Relaxed point defects in AsS (P21/c)

Each is one defect in a periodic cell, named by the atoms that it adds and removes. Nearby atoms may have rearranged, and its site needn't be the most stable one. Unless it was free, the lattice is the bulk crystal's, which may come from another functional.

V in place of one As atom (As31S32V, atomic moments summing to 1.8 μB), loosely relaxed in r2SCAN+rVV10:
64
Lattice="-3.9226 0 8.9225 -9.2777 0 -8.9596 0 -13.5751 0" pbc="T T T"
S -7.695 -7.222 -6.435
As -6.434 -11.86 -6.138
S -9.896 -10.583 -5.944
As -9.777 -7.194 -5.602
S -9.749 -0.257 -5.581
S -7.855 -4.033 -5.529
As -9.904 -4.67 -4.904
V -10.858 -12.065 -4.444
As -5.809 -8.96 -4.052
As -5.394 -1.762 -3.745
S -7.86 -9.624 -3.467
As -5.993 -6.461 -3.338
S -6.147 -13.356 -2.991
S -11.369 -9.886 -3.037
As -9.535 -1.734 -3.042
As -2.968 -1.629 -2.838
S -8.081 -6.469 -2.542
S -9.76 -13.106 -2.317
S -4.813 -9.814 -2.23
S -6.309 -2.972 -2.093
S -3.032 -13.181 -1.854
As -8.178 -8.502 -1.557
S -11.543 -6.926 -1.623
As -11.816 -13.174 -1.348
S -5.011 -6.645 -1.322
As -12.263 -8.974 -1.084
As -5.103 -13.189 -0.985
S -9.805 -2.608 -0.983
S -3.219 -2.8 -0.944
As -5.78 -8.632 -0.592
As -11.908 -2.04 -0.465
As -5.251 -2.111 -0.298
As -7.973 -11.383 0.299
As -0.71 -5.047 0.603
As -7.428 -4.806 0.659
As -1.152 -11.306 0.946
S -10.05 -10.744 0.866
S -3.308 -10.763 1.076
As -8.071 -0.301 1.062
S -1.489 -7.028 1.343
As -1.358 -0.289 1.324
S -8.179 -6.801 1.381
As -11.499 -5.203 1.498
As -5.007 -4.907 1.557
S -10.183 -0.318 1.833
S -3.537 -0.373 1.901
S -7.005 -10.472 2.09
S -1.641 -3.836 2.239
S -8.358 -3.639 2.334
S -5.099 -6.956 2.51
As -3.786 -11.952 2.951
S -7.121 -0.052 3.067
As -7.162 -6.986 3.379
S -5.279 -3.802 3.495
As -7.95 -11.648 3.749
As -7.31 -4.497 4.123
As -3.375 -8.841 4.364
As -2.589 -2.009 4.978
S -5.313 -9.68 5.144
As -3.402 -6.487 5.431
S -3.447 -13.496 5.556
S -5.426 -6.601 6.383
S -3.603 -3.016 6.72
As -5.455 -8.718 7.165

V in place of one As atom (As31S32V, charge +1, atomic moments summing to 1 μB), loosely relaxed in r2SCAN+rVV10:
64
Lattice="-3.9226 0 8.9225 -9.2777 0 -8.9596 0 -13.5751 0" pbc="T T T"
S -7.682 -7.257 -6.433
As -6.481 -11.943 -6.165
S -9.401 -0.694 -6.106
S -9.963 -10.9 -5.66
As -9.764 -7.276 -5.616
S -7.88 -4.098 -5.494
As -9.93 -4.769 -4.914
As -5.873 -8.923 -3.995
As -5.352 -1.8 -3.674
S -7.919 -9.595 -3.415
As -6.033 -6.425 -3.279
As -9.464 -1.687 -3.23
S -6.15 -13.389 -2.958
S -9.867 -12.994 -2.98
As -2.929 -1.617 -2.771
S -11.443 -9.788 -2.684
S -8.128 -6.43 -2.495
S -4.883 -9.78 -2.172
S -6.245 -2.979 -1.992
S -3.027 -13.127 -1.854
As -11.85 -13.026 -1.842
S -11.64 -6.693 -1.554
As -8.241 -8.457 -1.512
S -5.059 -6.613 -1.262
S -9.566 -2.217 -1.072
As -5.099 -13.155 -0.991
As -12.343 -8.725 -0.907
S -3.157 -2.737 -0.846
As -11.689 -1.72 -0.551
As -5.849 -8.592 -0.537
As -5.205 -2.076 -0.217
As -7.962 -11.497 0.308
As -0.7 -5.111 0.59
As -7.464 -4.809 0.718
S -10.1 -10.972 0.754
S -3.271 -10.623 1.016
As -1.075 -11.021 1.118
As -1.304 -0.076 1.058
S -1.489 -7.093 1.34
As -7.925 -0.353 1.267
S -8.187 -6.808 1.439
As -11.502 -5.228 1.512
As -5.04 -4.904 1.614
S -10.047 -0.442 1.991
S -3.352 -0.332 2.047
S -7.13 -10.422 2.085
S -1.67 -3.941 2.227
S -8.405 -3.651 2.397
S -5.1 -6.946 2.578
As -3.933 -11.812 2.789
S -7.066 -13.499 3.287
As -7.168 -6.989 3.44
S -5.326 -3.786 3.546
V -1.724 -12.864 3.688
As -8.054 -11.536 3.799
As -7.35 -4.503 4.184
As -3.318 -8.886 4.575
As -2.561 -2.328 4.986
S -3.548 -0.206 5.212
S -5.309 -9.642 5.289
As -3.466 -6.449 5.454
S -5.51 -6.525 6.378
S -3.405 -3.065 6.892
As -5.529 -8.595 7.261

V in place of one As atom (As31S32V, charge +2), loosely relaxed in r2SCAN+rVV10:
64
Lattice="-3.9226 0 8.9225 -9.2777 0 -8.9596 0 -13.5751 0" pbc="T T T"
S -7.666 -7.237 -6.415
As -6.456 -11.899 -6.171
S -9.505 -0.71 -6.111
S -10.018 -10.901 -5.559
As -9.758 -7.258 -5.628
S -7.898 -4.065 -5.504
As -9.958 -4.736 -4.964
As -5.867 -8.914 -4.008
As -5.284 -1.798 -3.673
S -7.915 -9.593 -3.43
As -6.041 -6.417 -3.291
As -9.403 -1.736 -3.249
S -9.834 -13.021 -3.077
S -6.124 -13.394 -2.977
S -11.466 -9.817 -2.709
As -2.883 -1.57 -2.72
S -8.142 -6.423 -2.518
S -4.893 -9.769 -2.176
S -6.196 -2.985 -2.004
As -11.79 -13.033 -1.873
S -3.031 -13.078 -1.804
As -8.261 -8.448 -1.535
S -11.651 -6.758 -1.505
S -5.078 -6.602 -1.27
S -9.507 -2.198 -1.084
As -5.127 -13.138 -0.992
As -12.369 -8.797 -0.907
S -3.134 -2.683 -0.794
As -11.642 -1.721 -0.587
As -5.874 -8.578 -0.55
As -5.214 -2.061 -0.215
As -7.94 -11.503 0.313
As -0.661 -5.133 0.547
As -7.452 -4.803 0.722
S -10.064 -10.927 0.752
S -3.317 -10.584 1.024
As -1.418 -0.118 1.056
As -1.146 -11.074 1.217
S -1.472 -7.099 1.322
As -7.94 -0.357 1.281
S -8.191 -6.799 1.439
As -11.48 -5.216 1.518
As -5.03 -4.914 1.614
S -10.067 -0.414 2
S -7.089 -10.433 2.09
S -3.426 -0.319 2.146
S -1.664 -3.94 2.152
S -8.39 -3.642 2.402
S -5.106 -6.952 2.582
As -4.001 -11.77 2.789
S -7.078 -13.502 3.302
As -7.177 -6.989 3.438
S -5.31 -3.795 3.549
V -1.772 -12.848 3.665
As -8.035 -11.523 3.816
As -7.338 -4.501 4.187
As -3.345 -8.859 4.58
As -2.476 -2.423 4.959
S -3.485 -0.217 5.179
S -5.335 -9.649 5.256
As -3.485 -6.447 5.52
S -5.531 -6.561 6.426
S -3.35 -3.091 6.866
As -5.544 -8.652 7.254

V in place of one As atom (As31S32V, charge -2, atomic moments summing to 1.8 μB), loosely relaxed in r2SCAN+rVV10:
64
Lattice="-3.9226 0 8.9225 -9.2777 0 -8.9596 0 -13.5751 0" pbc="T T T"
S -7.719 -7.224 -6.476
S -9.6 -10.573 -6.187
As -6.565 -12.06 -6.032
As -9.811 -7.252 -5.653
S -9.816 -0.21 -5.724
S -7.862 -4.052 -5.463
As -9.927 -4.704 -4.873
V -10.957 -11.935 -4.586
As -5.861 -8.962 -4.042
As -5.4 -1.79 -3.677
S -7.924 -9.609 -3.505
As -6.027 -6.476 -3.285
S -11.16 -10.041 -3.117
As -9.464 -1.648 -3.139
S -6.13 -13.39 -2.926
As -2.952 -1.645 -2.83
S -9.726 -13.015 -2.467
S -8.121 -6.482 -2.501
S -4.882 -9.852 -2.231
S -6.277 -2.999 -2.001
S -3.009 -13.192 -1.871
As -8.248 -8.539 -1.563
As -11.804 -13.052 -1.542
S -11.606 -6.995 -1.466
S -5.051 -6.704 -1.272
S -9.749 -2.492 -1.064
As -5.039 -13.213 -0.896
S -3.171 -2.807 -0.924
As -12.579 -8.927 -0.727
As -5.848 -8.698 -0.58
As -11.871 -1.915 -0.571
As -5.189 -2.118 -0.229
As -8.199 -11.431 0.325
As -0.686 -5.008 0.622
As -7.421 -4.843 0.74
As -1.006 -11.21 0.785
S -10.306 -10.968 0.927
S -3.181 -10.586 0.889
As -8.07 -0.34 1.145
As -1.362 -0.206 1.179
S -1.539 -6.971 1.334
S -8.147 -6.842 1.454
As -11.501 -5.179 1.523
As -4.982 -4.958 1.597
S -3.57 -0.165 1.734
S -10.154 -0.509 1.959
S -7.253 -10.431 2.085
S -1.621 -3.802 2.272
S -8.319 -3.686 2.439
S -5.042 -7.002 2.541
As -3.77 -11.691 2.752
S -7.088 -13.559 3.119
As -7.088 -7.039 3.446
S -5.22 -3.851 3.537
As -8.068 -11.637 3.783
As -7.234 -4.56 4.204
As -3.26 -8.981 4.482
As -2.484 -1.968 4.867
S -5.261 -9.727 5.246
S -3.404 -13.457 5.378
As -3.315 -6.592 5.532
S -5.421 -6.58 6.353
S -3.525 -2.958 6.637
As -5.536 -8.663 7.231

V in place of one As atom (As31S32V, charge -1, atomic moments summing to 2.4 μB), loosely relaxed in r2SCAN+rVV10:
64
Lattice="-3.9226 0 8.9225 -9.2777 0 -8.9596 0 -13.5751 0" pbc="T T T"
S -7.694 -7.276 -6.497
As -6.539 -12.028 -6.012
S -9.651 -10.561 -6.031
As -9.789 -7.3 -5.689
S -9.852 -0.205 -5.623
S -7.865 -4.108 -5.5
As -9.924 -4.767 -4.914
V -11.007 -11.976 -4.475
As -5.837 -8.981 -4.025
As -5.385 -1.771 -3.681
S -7.881 -9.644 -3.429
As -6.002 -6.485 -3.297
As -9.477 -1.651 -3.076
S -11.324 -9.873 -3.014
S -6.137 -13.375 -2.925
As -2.943 -1.624 -2.813
S -8.088 -6.492 -2.503
S -9.769 -13.032 -2.369
S -4.828 -9.837 -2.209
S -6.275 -2.989 -2.019
S -3.009 -13.177 -1.841
S -11.55 -6.886 -1.655
As -8.185 -8.527 -1.512
As -11.84 -13.163 -1.441
S -5.01 -6.676 -1.286
As -12.276 -8.932 -1.081
S -9.752 -2.534 -1.021
As -5.057 -13.204 -0.905
S -3.176 -2.792 -0.913
As -5.779 -8.666 -0.558
As -11.884 -2.029 -0.519
As -5.204 -2.114 -0.236
As -8.187 -11.401 0.339
As -0.68 -5.056 0.58
As -7.444 -4.813 0.692
As -1.032 -11.196 0.919
S -10.283 -10.911 0.964
S -3.205 -10.598 0.987
As -8.08 -0.318 1.124
S -1.483 -7.055 1.256
As -1.359 -0.191 1.261
S -8.171 -6.813 1.415
As -11.487 -5.227 1.499
As -5.011 -4.916 1.562
S -3.569 -0.188 1.784
S -10.166 -0.463 1.944
S -7.221 -10.425 2.098
S -1.625 -3.878 2.231
S -8.353 -3.654 2.384
S -5.083 -6.967 2.514
As -3.809 -11.75 2.823
S -7.096 0 3.102
As -7.137 -6.997 3.409
S -5.264 -3.814 3.504
As -8.036 -11.646 3.79
As -7.285 -4.514 4.161
As -3.318 -8.881 4.37
As -2.486 -2.005 4.902
S -5.278 -9.696 5.138
As -3.395 -6.481 5.389
S -3.445 -13.537 5.473
S -5.423 -6.592 6.342
S -3.521 -3.033 6.664
As -5.454 -8.706 7.146

V in place of one As atom (As31S32V, charge -4, atomic moments summing to 3 μB), relaxed in r2SCAN+rVV10:
64
Lattice="-3.9226 0 8.9225 -9.2777 0 -8.9596 0 -13.5751 0" pbc="T T T"
As -7.629 -5.244 -7.202
S -9.526 -10.721 -6.997
S -7.706 -7.43 -6.559
S -9.722 -0.294 -5.944
As -9.787 -7.543 -5.626
As -10.427 -11.839 -5.263
S -7.767 -4.251 -5.24
V -9.821 -5.242 -4.322
As -6.026 -8.795 -4.16
As -5.437 -1.751 -3.967
S -8.065 -9.458 -3.489
As -6.122 -6.286 -3.483
S -6.239 -13.353 -3.212
As -9.852 -2.838 -3.198
S -8.258 -6.198 -2.607
S -11.502 -9.874 -2.471
S -5.012 -9.688 -2.33
S -6.439 -2.931 -2.335
S -3.183 -13.186 -1.973
As -8.366 -8.291 -1.614
S -9.427 -13.248 -1.445
S -11.62 -6.707 -1.431
S -5.159 -6.51 -1.441
As -5.284 -13.181 -1.191
S -3.404 -2.772 -1.04
As -11.59 -13.357 -0.942
S -9.902 -3.121 -0.891
As -12.539 -8.661 -0.842
As -5.961 -8.478 -0.693
As -5.46 -2.105 -0.495
As -11.814 -2.263 -0.203
As -1.299 -11.616 0.215
As -7.904 -11.153 0.324
As -7.263 -4.818 0.649
As -8.268 -0.055 0.706
S -3.329 -10.874 0.877
S -9.917 -10.423 0.99
As -0.835 -4.972 1.001
As -1.469 -0.511 1.043
S -1.528 -7.11 1.357
S -8.046 -6.787 1.412
As -4.856 -4.925 1.625
S -3.542 -0.44 1.909
S -10.18 -0.059 1.923
S -6.792 -10.374 2.138
S -8.263 -3.606 2.25
S -4.967 -6.949 2.58
As -3.582 -11.948 2.834
S -1.657 -4.025 2.817
As -10.167 -11.589 2.883
S -7.09 -0.02 3.118
As -7.044 -6.94 3.457
S -5.21 -3.776 3.519
As -7.726 -11.614 3.783
As -7.267 -4.455 4.08
As -3.016 -8.896 4.635
S -5.178 -9.44 5.133
As -2.875 -2.209 5.316
As -2.908 -6.38 5.376
As -6.987 -1.628 5.948
S -3.124 -0.002 5.913
S -5.532 -6.284 6.324
As -5.604 -8.328 7.066
S -3.9 -3.026 7.141

V in place of one As atom (As31S32V, charge -3, atomic moments summing to 2.3 μB), loosely relaxed in r2SCAN+rVV10:
64
Lattice="-3.9226 0 8.9225 -9.2777 0 -8.9596 0 -13.5751 0" pbc="T T T"
As -7.604 -5.185 -7.304
S -9.582 -10.553 -6.715
S -7.875 -7.245 -6.304
As -6.291 -11.779 -6.046
S -9.694 -0.18 -5.813
S -7.411 -3.803 -5.588
As -9.973 -7.162 -5.434
As -10.523 -11.796 -5.084
V -9.408 -4.688 -4.814
As -6.149 -8.95 -4.172
As -5.253 -1.767 -3.91
As -6.224 -6.403 -3.593
S -8.141 -9.6 -3.407
As -9.808 -2.671 -3.309
S -6.132 -13.401 -3.161
S -8.29 -6.024 -2.922
S -5.002 -9.793 -2.406
S -11.643 -9.856 -2.35
S -6.238 -2.995 -2.306
S -3.079 -13.131 -1.911
S -9.436 -13.249 -1.551
As -1.759 -8.405 -1.606
S -5.214 -6.58 -1.545
As -8.292 -8.604 -1.408
S -11.692 -6.697 -1.384
As -5.193 -13.201 -1.139
S -9.866 -3.209 -1.073
As -11.537 -13.399 -1
S -3.218 -2.737 -0.991
As -12.573 -8.649 -0.688
As -5.884 -8.589 -0.735
As -5.308 -2.141 -0.46
As -11.765 -2.346 -0.346
As -8.04 -11.29 0.205
As -1.256 -11.426 0.423
As -7.201 -4.885 0.504
As -0.819 -4.882 0.911
As -8.162 -0.188 0.858
S -3.34 -10.784 0.984
S -10.039 -10.606 0.984
As -1.357 -0.361 1.125
S -8.13 -6.807 1.264
S -1.628 -6.936 1.449
As -4.845 -5.079 1.562
S -3.468 -0.393 1.906
S -10.144 -0.259 1.928
S -6.911 -10.407 2.03
S -8.193 -3.607 2.055
S -5.092 -7.08 2.566
S -1.613 -3.676 2.587
As -3.634 -11.95 2.884
S -7.043 -0.063 3.001
As -7.215 -6.984 3.305
S -5.214 -3.898 3.433
As -7.758 -11.649 3.688
As -7.326 -4.468 3.93
As -3.323 -8.929 4.804
As -2.88 -2.139 5.187
S -5.414 -9.544 5.398
As -3.37 -6.437 5.566
S -3.222 -0.004 5.881
As -6.816 -1.57 6.028
S -5.476 -6.374 6.37
S -3.834 -3.107 6.971
